Relaxed surfaces of GeCo2Be (P-6m2)

Miller indices refer to the conventional cell with roughly a = 2.7 Å, c = 7.1 Å. A slab's termination, or an adsorbate's site, needn't be the most stable one. Unless it was free, the lattice is the bulk crystal's, which may come from another functional.

A (11-23) slab (18 Be, 36 Co and 18 Ge atoms, net moment 0.1 μB), relaxed in r2SCAN with the first 26 atoms held:
72
Lattice="4.6953 0 0 0 15.9842 0 0 0 24.5219" pbc="T T F"
Ge 2.348 3.854 10.511
Ge 0 11.846 10.511
Co 3.13 1.594 10.749
Co 0.783 9.586 10.749
Be 0 7.506 11.094
Be 2.348 15.498 11.094
Co 0.783 5.425 11.439
Co 3.13 13.417 11.439
Ge 0 3.165 11.678
Ge 2.348 11.157 11.678
Co 0.783 0.904 11.916
Co 3.13 8.896 11.916
Be 2.348 6.816 12.261
Be 0 14.808 12.261
Co 3.13 4.736 12.606
Co 0.783 12.728 12.606
Ge 2.348 2.475 12.844
Ge 0 10.467 12.844
Co 3.13 0.214 13.083
Co 0.783 8.207 13.083
Be 0 6.126 13.428
Be 2.348 14.118 13.428
Co 0.783 4.046 13.773
Co 3.13 12.038 13.773
Ge 0 1.785 14.011
Ge 2.348 9.778 14.011
Ge 3.874 8.986 7.228
Ge 1.729 5.049 7.333
Ge 3.961 13.13 7.319
Co 2.771 11.066 7.51
Co 0.599 2.916 7.579
Co 2.928 6.98 8.148
Co 0.48 14.947 8.241
Be 1.525 8.832 8.368
Co 0.424 10.753 8.414
Be 3.986 0.887 8.463
Co 2.824 2.771 8.494
Ge 4.074 4.797 8.492
Ge 1.623 12.861 8.462
Be 1.836 0.522 9.118
Co 0.702 6.624 9.095
Co 2.988 14.686 9.112
Be 4.146 8.407 9.408
Co 2.975 10.167 9.627
Co 0.679 2.171 9.687
Be 2.104 7.893 10.254
Be 4.511 15.885 10.262
Co 3.206 6.046 10.378
Co 0.869 14.024 10.411
Co 3.206 7.586 14.143
Co 0.869 15.592 14.111
Be 2.104 5.739 14.268
Be 4.511 13.731 14.26
Co 0.679 11.461 14.835
Co 2.975 3.465 14.895
Be 4.146 5.225 15.114
Co 0.702 7.008 15.427
Be 1.836 13.109 15.404
Co 2.988 14.93 15.41
Ge 4.074 8.835 16.03
Co 2.824 10.86 16.028
Ge 1.623 0.771 16.06
Co 0.424 2.878 16.108
Be 3.986 12.745 16.058
Be 1.525 4.8 16.154
Co 0.48 14.669 16.28
Co 2.928 6.652 16.373
Co 0.599 10.716 16.943
Co 2.771 2.566 17.012
Ge 3.961 0.502 17.203
Ge 1.729 8.582 17.189
Ge 3.874 4.645 17.294
